Relaxed structures from a DFT study of SiH(NMe2)3 adsorbed on bare bixbyite Y2O3(111)

They can include metastable forms and reference structures, such as a clean host or a free molecule. Learned potentials proposed many of the starting structures, and made any amorphous part.

A slab (C6H19N3O72SiY48), relaxed in r2SCAN+rVV10 with the first 40 atoms held:
149
Lattice="14.9658 0 0 -7.4829 12.9608 0 0 0 29" pbc="T T F"
O -0.028 6.558 5
O -1.793 9.699 5
O 1.81 9.658 5.001
O 3.585 6.307 5.317
O -3.818 6.697 5.316
O 0.222 12.912 5.317
O 9.199 3.11 5.449
O 7.665 6.412 5.45
O 10.955 0.029 5.457
O 5.573 3.434 5.451
O 2.027 3.454 5.459
O 9.457 9.473 5.458
Y 7.277 2.026 5.811
Y 9.565 5.29 5.811
Y 5.596 5.64 5.811
Y -0.003 8.639 5.75
Y -1.866 5.791 5.893
Y 3.393 8.45 5.894
Y -1.538 11.675 5.894
Y 11.103 2.109 6.04
Y 3.754 2.286 6.041
Y 1.62 5.535 6.039
Y 7.582 8.562 6.041
Y -3.504 8.785 6.039
Y 1.873 11.597 6.039
Y 0.318 2.337 6.259
Y -5.621 11.512 6.259
Y 5.294 12.068 6.259
O 1.976 0.774 6.368
O 13.301 1.325 6.368
O 7.161 10.857 6.368
O 5.379 0.816 6.641
O 11.563 4.25 6.64
O 5.496 7.889 6.642
O -0.355 4.382 6.806
O 3.86 10.463 6.805
O -3.515 11.072 6.805
O -1.696 7.598 7.076
O 1.743 7.694 7.076
O -0.058 10.624 7.076
O 7.568 2.271 7.967
O 5.714 5.282 7.962
O 9.221 5.406 7.971
O 11.005 1.896 8.214
O 3.62 2.466 8.213
O 7.814 8.583 8.217
O 2 5.118 8.343
O 0.276 2.107 8.442
O -4.045 8.665 8.362
O 2.038 12.135 8.354
O 5.504 12.159 8.447
O -5.807 11.672 8.457
Y 5.577 1.331 8.804
Y 13.14 1.403 8.824
Y 11.009 4.169 8.797
Y 5.824 7.444 8.832
Y 7.175 10.669 8.837
Y 2.112 0.907 8.921
Y 0.017 4.318 9.02
Y 7.494 4.317 8.999
Y -3.746 10.81 9.022
Y 3.733 10.785 9.009
Y 9.11 1.178 9.213
Y 3.972 4.484 9.162
Y 1.837 7.219 9.211
Y 9.377 7.305 9.21
Y -2.132 7.759 9.201
Y 0.31 10.924 9.197
O -0.31 6.495 9.605
O 1.974 9.448 9.572
O -1.686 9.95 9.6
O 4.024 0.003 9.715
O -2.023 3.503 9.675
O 5.453 9.466 9.684
O 7.144 0.059 9.82
O 11.331 6.158 9.814
O 3.944 6.711 9.838
O 5.805 3.218 10.012
O 7.413 6.352 10.042
O 9.297 3.363 10.051
O 13.282 0.967 10.988
O 7.542 10.986 10.98
O 1.645 1.111 11.084
O 3.476 4.284 11.245
O -3.973 10.53 11.233
O 3.617 11.112 11.221
O 0.316 4.2 11.258
O 9.488 0.745 11.379
O 9.569 7.827 11.376
O 1.616 7.344 11.567
O -1.983 7.862 11.69
O 0.319 10.738 11.667
Y -0.32 6.296 11.803
Y 2.179 9.499 11.759
Y -1.867 10.09 11.778
Y -1.671 3.138 11.898
Y 7.394 0.061 11.988
Y 11.184 6.374 11.978
Y 5.576 9.93 11.985
Y -3.984 12.853 12.008
Y 11.579 0.162 12.096
Y 3.699 6.394 12.13
Y 9.028 9.902 12.134
Y 9.383 2.993 12.213
Y 5.455 3.339 12.172
Y 7.648 6.595 12.21
Y 2.011 3.076 12.278
Y 7.498 12.879 12.305
O -2.084 5.159 12.532
O 7.34 2.214 12.582
O 9.375 5.201 12.579
O 5.749 5.502 12.55
O 3.977 8.541 12.575
O -1.975 12.135 12.575
O 3.872 1.96 12.737
O 11.407 2.308 12.733
O 7.263 8.678 12.728
O 5.65 11.891 12.992
O -5.677 11.879 13.05
O -0.063 2.177 13.33
N 2.282 5.019 13.799
H 0.163 5.164 13.914
H 1.018 6.73 14.203
C 1.075 5.623 14.333
H 4.179 4.443 14.54
H 12.739 3.347 14.726
Si 0.277 1.938 14.909
C 3.292 5.004 14.853
H 1.75 2.061 15.113
H 3.651 6.011 15.147
N -0.137 0.288 15.242
H 12.777 0.778 15.211
H 0.955 5.453 15.412
H 5.648 12.035 15.476
H -5.675 12.527 15.563
C 13.461 0.087 15.714
C -1.81 3.648 15.688
H -1.793 4.747 15.711
H 8.022 11.316 15.683
H 2.926 4.527 15.776
N -0.486 3.103 15.899
C -6.689 12.354 15.918
H 12.457 3.307 16.466
H 13.381 0.259 16.797
H -6.726 12.477 17.011
C 0.031 3.362 17.226
H 1.042 2.963 17.33
H 0.077 4.442 17.423
H -0.596 2.911 18.009

A slab (C6H19N3O72SiY48), relaxed in r2SCAN+rVV10 with the first 40 atoms held:
149
Lattice="14.9658 0 0 -7.4829 12.9608 0 0 0 29" pbc="T T F"
O -0.028 6.558 5
O -1.793 9.699 5
O 1.81 9.658 5.001
O 3.585 6.307 5.317
O -3.818 6.697 5.316
O 0.222 12.912 5.317
O 9.199 3.11 5.449
O 7.665 6.412 5.45
O 10.955 0.029 5.457
O 5.573 3.434 5.451
O 2.027 3.454 5.459
O 9.457 9.473 5.458
Y 7.277 2.026 5.811
Y 9.565 5.29 5.811
Y 5.596 5.64 5.811
Y -0.003 8.639 5.75
Y -1.866 5.791 5.893
Y 3.393 8.45 5.894
Y -1.538 11.675 5.894
Y 11.103 2.109 6.04
Y 3.754 2.286 6.041
Y 1.62 5.535 6.039
Y 7.582 8.562 6.041
Y -3.504 8.785 6.039
Y 1.873 11.597 6.039
Y 0.318 2.337 6.259
Y -5.621 11.512 6.259
Y 5.294 12.068 6.259
O 1.976 0.774 6.368
O 13.301 1.325 6.368
O 7.161 10.857 6.368
O 5.379 0.816 6.641
O 11.563 4.25 6.64
O 5.496 7.889 6.642
O -0.355 4.382 6.806
O 3.86 10.463 6.805
O -3.515 11.072 6.805
O -1.696 7.598 7.076
O 1.743 7.694 7.076
O -0.058 10.624 7.076
O 7.563 2.277 7.968
O 5.699 5.282 7.966
O 9.217 5.41 7.971
O 10.994 1.901 8.209
O 3.622 2.471 8.212
O 7.814 8.576 8.211
O 0.276 2.097 8.438
O 1.995 5.119 8.352
O -4.035 8.661 8.368
O 2.035 12.146 8.351
O 5.509 12.16 8.439
O -5.805 11.67 8.454
Y 5.578 1.339 8.804
Y 13.127 1.41 8.806
Y 11.009 4.174 8.799
Y 5.822 7.444 8.83
Y 7.172 10.659 8.813
Y 2.123 0.91 8.899
Y 0.016 4.302 9.034
Y 7.491 4.324 8.995
Y -3.742 10.799 9.024
Y 3.734 10.8 9.008
Y 9.108 1.185 9.219
Y 3.959 4.483 9.184
Y 1.824 7.231 9.21
Y 9.382 7.309 9.212
Y -2.109 7.743 9.216
Y 0.306 10.936 9.196
O -0.299 6.462 9.648
O 1.976 9.471 9.559
O -1.681 9.939 9.607
O 4.026 -0.001 9.709
O 12.937 3.498 9.671
O 5.449 9.468 9.68
O 7.138 0.07 9.822
O 11.331 6.168 9.809
O 3.938 6.715 9.838
O 5.799 3.232 10.017
O 7.407 6.354 10.047
O 9.292 3.37 10.051
O 7.555 10.967 10.947
O 13.244 0.959 10.957
O 1.663 1.147 11.065
O -3.968 10.533 11.245
O 3.632 11.132 11.222
O 0.303 4.123 11.279
O 3.458 4.292 11.285
O 9.478 0.746 11.385
O 9.567 7.84 11.374
O 1.612 7.406 11.524
O -1.942 7.852 11.724
O 0.318 10.761 11.663
Y 2.176 9.531 11.75
Y -1.854 10.079 11.787
Y -1.695 3.119 11.918
Y -0.24 6.227 11.86
Y 7.383 0.076 11.991
Y 11.201 6.392 11.973
Y 5.58 9.945 11.985
Y -3.971 12.845 11.994
Y 11.573 0.17 12.122
Y 3.689 6.437 12.096
Y 9.026 9.909 12.145
Y 9.376 3.009 12.215
Y 5.456 3.366 12.175
Y 7.647 6.605 12.215
Y 7.5 12.892 12.151
Y 2.009 3.048 12.337
O -2.093 5.15 12.468
O 7.334 2.231 12.589
O 9.378 5.219 12.584
O 5.724 5.534 12.577
O 3.976 8.568 12.567
O -1.977 12.129 12.591
O 3.904 1.952 12.707
O 11.383 2.309 12.734
O 7.261 8.689 12.727
O -5.711 11.912 13.032
O 5.69 11.919 12.989
H 2.017 5.314 13.259
O -0.16 1.963 13.357
H 0.489 5.425 14.583
H -1.212 5.96 14.612
H 1.94 0.686 14.672
Si -0.03 2.526 14.884
H 12.015 4.461 14.933
H 6.641 12.636 14.864
N 1.729 2.8 14.973
H 3.424 1.544 15.079
C -0.46 5.339 15.122
N -0.922 3.97 15.158
C 2.354 1.49 15.287
H 12.316 2.868 15.639
C 12.662 3.9 15.618
H 1.996 4.796 15.636
H 3.41 3.763 15.772
C 2.321 3.79 15.879
C 6.815 12.927 15.899
N -0.584 1.405 16.05
H -0.32 5.756 16.131
H 2.196 1.225 16.341
H 7.715 12.416 16.27
H 5.96 12.545 16.472
H -2.405 4.327 16.626
H 2.087 3.574 16.931
C -0.579 1.806 17.444
H -0.488 2.89 17.537
H 13.455 1.502 17.939
H 0.252 1.346 18

A slab (C6H19N3O72SiY48), relaxed in r2SCAN+rVV10 with the first 40 atoms held:
149
Lattice="14.9658 0 0 -7.4829 12.9608 0 0 0 29" pbc="T T F"
O -0.028 6.558 5
O -1.793 9.699 5
O 1.81 9.658 5.001
O 3.585 6.307 5.317
O -3.818 6.697 5.316
O 0.222 12.912 5.317
O 9.199 3.11 5.449
O 7.665 6.412 5.45
O 10.955 0.029 5.457
O 5.573 3.434 5.451
O 2.027 3.454 5.459
O 9.457 9.473 5.458
Y 7.277 2.026 5.811
Y 9.565 5.29 5.811
Y 5.596 5.64 5.811
Y -0.003 8.639 5.75
Y -1.866 5.791 5.893
Y 3.393 8.45 5.894
Y -1.538 11.675 5.894
Y 11.103 2.109 6.04
Y 3.754 2.286 6.041
Y 1.62 5.535 6.039
Y 7.582 8.562 6.041
Y -3.504 8.785 6.039
Y 1.873 11.597 6.039
Y 0.318 2.337 6.259
Y -5.621 11.512 6.259
Y 5.294 12.068 6.259
O 1.976 0.774 6.368
O 13.301 1.325 6.368
O 7.161 10.857 6.368
O 5.379 0.816 6.641
O 11.563 4.25 6.64
O 5.496 7.889 6.642
O -0.355 4.382 6.806
O 3.86 10.463 6.805
O -3.515 11.072 6.805
O -1.696 7.598 7.076
O 1.743 7.694 7.076
O -0.058 10.624 7.076
O 7.555 2.281 7.977
O 5.685 5.272 7.977
O 9.211 5.402 7.978
O 10.995 1.898 8.213
O 3.627 2.484 8.216
O 7.82 8.574 8.216
O 0.29 2.113 8.44
O 2.006 5.124 8.36
O -4.042 8.652 8.36
O -5.803 11.647 8.44
O 2.033 12.14 8.356
O 5.507 12.157 8.438
Y 2.134 0.876 8.833
Y 5.574 1.341 8.807
Y 13.137 1.413 8.83
Y 11.011 4.159 8.807
Y 5.842 7.451 8.818
Y 7.17 10.665 8.835
Y -0.012 4.337 9.018
Y 7.481 4.32 9.012
Y -3.745 10.795 9.016
Y 3.739 10.801 9.011
Y 9.108 1.183 9.223
Y 3.949 4.488 9.23
Y 1.838 7.22 9.215
Y 9.388 7.3 9.222
Y -2.123 7.752 9.205
Y 0.306 10.931 9.195
O -0.292 6.528 9.62
O 1.974 9.453 9.573
O -1.686 9.944 9.598
O -2.021 3.505 9.679
O 5.442 9.464 9.684
O -3.44 12.943 9.681
O 7.139 0.067 9.82
O 11.342 6.15 9.822
O 3.975 6.728 9.84
O 5.76 3.234 10.055
O 9.281 3.365 10.059
O 7.414 6.354 10.053
O 13.219 0.94 10.96
O 1.682 1.023 10.961
O 7.53 10.966 10.966
O 0.334 4.239 11.215
O -3.978 10.525 11.232
O 3.622 11.132 11.226
O 9.461 0.748 11.396
O 3.407 4.371 11.393
O 9.587 7.817 11.397
O 1.686 7.32 11.596
O -1.97 7.86 11.702
Y 2.179 9.528 11.748
O 0.315 10.747 11.658
Y -0.288 6.299 11.843
Y -1.87 10.084 11.771
Y 7.374 0.074 11.989
Y -1.627 3.1 11.984
Y 11.22 6.346 11.989
Y 5.593 9.991 11.999
Y -3.99 12.809 11.997
Y 11.565 0.184 12.134
Y 1.852 2.853 12.118
Y 3.827 6.506 12.073
Y 9.012 9.916 12.14
Y 9.364 2.995 12.223
Y 5.391 3.343 12.212
Y 7.692 6.604 12.215
Y 7.479 12.952 12.281
O 7.293 2.223 12.6
O -2.028 5.17 12.605
O 9.398 5.202 12.6
O 5.783 5.519 12.599
O 3.982 8.619 12.627
O -1.982 12.119 12.591
O 3.803 1.934 12.727
O 11.375 2.325 12.726
O 7.25 8.677 12.733
O -5.7 11.889 13.046
O 5.661 11.934 13.042
O 0.019 2.073 13.051
H 1.091 4.673 13.699
H 0.299 9.037 13.818
H 1.948 8.382 14.058
H 3.363 3.825 14.396
N 0.389 7.058 14.53
H -1.603 7.719 14.512
C 0.933 8.406 14.46
H 4.827 4.78 14.711
N 3.075 5.938 14.683
Si 1.347 5.627 14.811
C 3.772 4.66 14.974
H -1.391 6.067 15.093
C -0.96 7.066 15.115
H 0.401 2.98 15.232
H 4.784 7.043 15.211
H 3.297 7.953 15.354
H 0.963 8.889 15.446
C 3.734 6.973 15.508
H 3.694 4.394 16.035
H -0.953 7.444 16.145
C 0.455 3.404 16.238
N 0.826 4.811 16.199
H 3.693 6.717 16.574
H -0.534 3.288 16.697
H 1.172 2.82 16.829
H 1.071 6.525 17.392
C 0.804 5.469 17.49
H -0.194 5.416 17.943
H 1.513 5.009 18.19

A slab (C6H19N3O72SiY48), relaxed in r2SCAN+rVV10 with the first 40 atoms held:
149
Lattice="14.9658 0 0 -7.4829 12.9608 0 0 0 29" pbc="T T F"
O -0.028 6.558 5
O -1.793 9.699 5
O 1.81 9.658 5.001
O 3.585 6.307 5.317
O -3.818 6.697 5.316
O 0.222 12.912 5.317
O 9.199 3.11 5.449
O 7.665 6.412 5.45
O 10.955 0.029 5.457
O 5.573 3.434 5.451
O 2.027 3.454 5.459
O 9.457 9.473 5.458
Y 7.277 2.026 5.811
Y 9.565 5.29 5.811
Y 5.596 5.64 5.811
Y -0.003 8.639 5.75
Y -1.866 5.791 5.893
Y 3.393 8.45 5.894
Y -1.538 11.675 5.894
Y 11.103 2.109 6.04
Y 3.754 2.286 6.041
Y 1.62 5.535 6.039
Y 7.582 8.562 6.041
Y -3.504 8.785 6.039
Y 1.873 11.597 6.039
Y 0.318 2.337 6.259
Y -5.621 11.512 6.259
Y 5.294 12.068 6.259
O 1.976 0.774 6.368
O 13.301 1.325 6.368
O 7.161 10.857 6.368
O 5.379 0.816 6.641
O 11.563 4.25 6.64
O 5.496 7.889 6.642
O -0.355 4.382 6.806
O 3.86 10.463 6.805
O -3.515 11.072 6.805
O -1.696 7.598 7.076
O 1.743 7.694 7.076
O -0.058 10.624 7.076
O 7.552 2.288 7.975
O 5.676 5.274 7.979
O 9.201 5.399 7.976
O 10.997 1.896 8.213
O 3.622 2.488 8.213
O 7.817 8.573 8.212
O 0.29 2.113 8.439
O 2.005 5.133 8.361
O -4.053 8.655 8.359
O -5.801 11.648 8.439
O 2.037 12.132 8.361
O 5.501 12.157 8.442
Y 2.134 0.873 8.829
Y 5.576 1.342 8.805
Y 13.135 1.412 8.834
Y 11.009 4.155 8.804
Y 5.851 7.456 8.806
Y 7.17 10.672 8.827
Y -0.002 4.325 9.015
Y 7.478 4.318 9.016
Y -3.729 10.795 9.026
Y 3.723 10.784 9.025
Y 9.106 1.177 9.217
Y 3.943 4.481 9.222
Y 1.825 7.248 9.206
Y 9.38 7.298 9.218
Y -2.143 7.767 9.204
Y 0.303 10.922 9.215
O -0.287 6.532 9.594
O 1.969 9.443 9.622
O -1.686 9.941 9.602
O -2.015 3.511 9.684
O 5.451 9.462 9.676
O -3.444 12.948 9.676
O 7.139 0.077 9.803
O 11.324 6.142 9.807
O 3.962 6.745 9.821
O 5.751 3.238 10.059
O 9.278 3.363 10.057
O 7.402 6.355 10.058
O 13.227 0.948 10.964
O 1.683 1.036 10.96
O 7.542 10.976 10.957
O 0.341 4.257 11.233
O -3.968 10.525 11.24
O 3.629 11.128 11.237
O 9.462 0.75 11.39
O 3.394 4.39 11.395
O 9.579 7.813 11.393
O -2.012 7.84 11.617
O 0.302 10.777 11.612
O 1.657 7.322 11.713
Y -0.327 6.306 11.768
Y -1.844 10.07 11.82
Y 2.172 9.558 11.864
Y 7.365 0.079 11.977
Y -1.626 3.106 12.001
Y 11.199 6.337 11.968
Y 3.854 6.536 11.988
Y 5.617 9.996 11.969
Y -3.99 12.811 11.98
Y 11.567 0.184 12.123
Y 1.858 2.847 12.134
Y 9.024 9.921 12.133
Y 9.36 2.99 12.221
Y 5.39 3.351 12.223
Y 7.681 6.608 12.222
Y 7.483 12.958 12.288
O 7.291 2.229 12.604
O -2.03 5.192 12.608
O 9.379 5.198 12.594
O 5.754 5.529 12.601
O 4.033 8.609 12.599
O -1.998 12.137 12.574
O 3.805 1.942 12.725
O 11.375 2.324 12.728
O 7.264 8.686 12.726
O 0.024 2.08 13.044
O -5.694 11.893 13.048
O 5.669 11.931 13.043
H 2.268 12.155 13.894
H -1.431 7.461 14.001
H 0.305 7.874 13.98
H 3.689 11.107 14.205
H -3.071 9.134 14.283
H -0.029 11.994 14.252
N -0.995 9.478 14.394
C -0.65 8.056 14.486
N 1.792 10.175 14.481
C 2.676 11.363 14.536
H -2.616 10.776 14.785
H 3.371 8.867 14.937
C -2.36 9.72 14.887
Si 0.159 10.692 14.914
H 1.781 8.261 15.415
C 2.405 9.152 15.358
H -0.565 7.696 15.519
H 2.752 11.772 15.553
H -2.497 9.411 15.93
H 7.479 0.187 16.253
H 2.547 9.538 16.375
N -0.064 11.072 16.561
C -0.065 12.431 17.072
H -0.21 9.067 17.18
C -0.216 10.073 17.601
H -0.989 12.633 17.628
H 0.78 12.608 17.748
H -1.161 10.207 18.142
H 0.598 10.128 18.335
